Relaxed structures from a DFT study of NH2NH adsorbed on Cu(111)

They can include metastable forms and reference structures, such as a clean host or a free molecule. Learned potentials proposed many of the starting structures, and made any amorphous part.

A slab (Cu64H3N2), relaxed in rev-vdW-DF2 with the first 32 atoms held:
69
Lattice="10.2041 0 0 -5.102 8.837 0 0 0 22.5" pbc="T T F"
Cu 1.276 0.736 6
Cu 3.826 0.736 6
Cu 6.378 0.736 6
Cu 8.929 0.736 6
Cu 0 2.946 6
Cu 2.551 2.946 6
Cu 5.102 2.946 6
Cu 7.653 2.946 6
Cu -1.276 5.155 6
Cu 1.275 5.155 6
Cu 3.826 5.155 6
Cu 6.378 5.155 6
Cu -2.551 7.364 6
Cu 0 7.364 6
Cu 2.551 7.364 6
Cu 5.102 7.364 6
Cu 0 0 8.083
Cu 2.551 0 8.083
Cu 5.102 0 8.083
Cu 7.653 0 8.083
Cu -1.276 2.209 8.083
Cu 1.275 2.209 8.083
Cu 3.826 2.209 8.083
Cu 6.378 2.209 8.083
Cu -2.551 4.418 8.083
Cu 0 4.418 8.083
Cu 2.551 4.418 8.083
Cu 5.102 4.418 8.083
Cu -3.827 6.628 8.083
Cu -1.276 6.628 8.083
Cu 1.276 6.628 8.083
Cu 3.826 6.628 8.083
Cu 2.521 1.49 10.137
Cu -1.297 3.702 10.138
Cu 1.251 3.692 10.131
Cu 3.793 3.692 10.132
Cu 6.342 3.703 10.133
Cu -2.58 5.914 10.148
Cu -0.024 5.909 10.14
Cu 5.069 5.91 10.136
Cu -3.853 8.123 10.137
Cu -1.302 8.124 10.136
Cu -0.056 1.48 10.181
Cu 5.1 1.477 10.179
Cu 7.623 1.488 10.166
Cu 2.52 5.923 10.161
Cu 1.264 8.127 10.189
Cu 3.78 8.128 10.186
Cu 1.25 0.759 12.204
Cu 3.78 0.761 12.204
Cu -0.027 2.993 12.198
Cu 2.514 2.96 12.205
Cu 5.057 2.991 12.2
Cu 7.617 3.058 12.153
Cu 1.218 5.136 12.189
Cu 3.813 5.136 12.188
Cu -1.313 5.196 12.215
Cu 6.34 5.194 12.214
Cu -2.586 7.396 12.214
Cu -0.07 7.372 12.169
Cu 5.102 7.374 12.166
Cu 6.305 0.815 12.299
Cu 8.923 0.826 12.293
Cu 2.515 7.248 12.267
N 7.619 0.555 13.783
N 2.521 7.997 14.192
H 7.63 1.172 14.604
H 1.686 7.767 14.745
H 3.358 7.771 14.744

A slab (Cu64H3N2), relaxed in rev-vdW-DF2 with the first 32 atoms held:
69
Lattice="10.2041 0 0 -5.102 8.837 0 0 0 22.5" pbc="T T F"
Cu 1.276 0.736 6
Cu 3.826 0.736 6
Cu 6.378 0.736 6
Cu 8.929 0.736 6
Cu 0 2.946 6
Cu 2.551 2.946 6
Cu 5.102 2.946 6
Cu 7.653 2.946 6
Cu -1.276 5.155 6
Cu 1.275 5.155 6
Cu 3.826 5.155 6
Cu 6.378 5.155 6
Cu -2.551 7.364 6
Cu 0 7.364 6
Cu 2.551 7.364 6
Cu 5.102 7.364 6
Cu 0 0 8.083
Cu 2.551 0 8.083
Cu 5.102 0 8.083
Cu 7.653 0 8.083
Cu -1.276 2.209 8.083
Cu 1.275 2.209 8.083
Cu 3.826 2.209 8.083
Cu 6.378 2.209 8.083
Cu -2.551 4.418 8.083
Cu 0 4.418 8.083
Cu 2.551 4.418 8.083
Cu 5.102 4.418 8.083
Cu -3.827 6.628 8.083
Cu -1.276 6.628 8.083
Cu 1.276 6.628 8.083
Cu 3.826 6.628 8.083
Cu -0.031 1.485 10.139
Cu 2.525 1.49 10.148
Cu 5.071 1.491 10.143
Cu 7.613 1.494 10.141
Cu -1.307 3.688 10.132
Cu 3.799 3.697 10.148
Cu -0.021 5.916 10.132
Cu 2.525 5.913 10.139
Cu 1.237 8.125 10.141
Cu 3.79 8.122 10.133
Cu 1.248 3.698 10.15
Cu 6.345 3.728 10.189
Cu -2.584 5.91 10.173
Cu 5.09 5.904 10.17
Cu -3.843 8.105 10.17
Cu -1.332 8.106 10.189
Cu -1.233 5.13 12.136
Cu 1.239 0.774 12.187
Cu 3.793 0.764 12.209
Cu 6.337 0.76 12.209
Cu 8.882 0.771 12.202
Cu -0.022 2.951 12.21
Cu 2.52 2.964 12.218
Cu 5.062 2.961 12.209
Cu 7.631 2.951 12.201
Cu 1.26 5.171 12.21
Cu 3.776 5.168 12.187
Cu -0.015 7.381 12.201
Cu 2.498 7.388 12.202
Cu 4.992 7.428 12.164
Cu 6.352 5.148 12.335
Cu -2.557 7.39 12.335
N -3.272 6.308 13.839
H -2.547 5.889 14.427
H 5.042 6.445 14.61
H -4.318 7.883 14.621
N 5.962 6.87 14.763
